Crystal record: SrPb2SiCl2 (Immm)

This crystal was built from Sr3SiCl2 (Immm; itself a constructed crystal) by replacing 66.7% of the Sr by Pb in an ordered pattern.

The geometry is from r2SCAN+rVV10 (our DFT code, 500 eV cutoff) under symmetry constraints. Values from LDA (VASP) follow a separate relaxation.

Computing times, on virtual CPUs of a shared AMD EPYC server
Method | k-points | One run
r2SCAN+rVV10 (our DFT code) | 8×8×8 | 82 s on 1 CPU
LDA (VASP) | 8×8×8 | not given
r2SCAN (our DFT code) | 8×8×8 | 52 s on 1 CPU
HLE17 (VASP) | 8×8×8 | not given
HSE06 (our DFT code) | 5×5×5 | 50 s on 2 CPUs
One run is the wall time to compute the 6-atom cell from scratch, at fixed geometry with those k-points, plus any analysis of its bands, orbitals and charges, which differs between methods.

The crystal is orthorhombic (Immm). Its primitive cell in JSON:
{"lattice_angstrom": [[-4.2442, 0.0, 0.0], [0.0, 6.4651, 0.0], [2.1221, -3.2326, -6.739]], "species": ["Si", "Cl", "Cl", "Sr", "Pb", "Pb"], "fractional": [[0.0, 0.5, 0.0], [0.3535, 0.8535, 0.7071], [0.6465, 0.1465, 0.2929], [0.0, 0.0, 0.0], [0.6334, 0.6334, 0.2669], [0.3666, 0.3666, 0.7331]]}

Sr has 4 Cl at 2.90 and 2 Si at 3.23 Å.

Property | r2SCAN+rVV10 | LDA
Formation energy (eV/atom) | −1.043 | −0.929
Volume per atom (Å³) | 30.82 | 28.85
Highest TO phonon at Γ (cm⁻¹) | 266 | n/a

It has no band gap in r2SCAN+rVV10.

At 0 K, r2SCAN+rVV10 finds no imaginary vibration at the zone centre, though rVV10 in our DFT code finds it unstable against strain.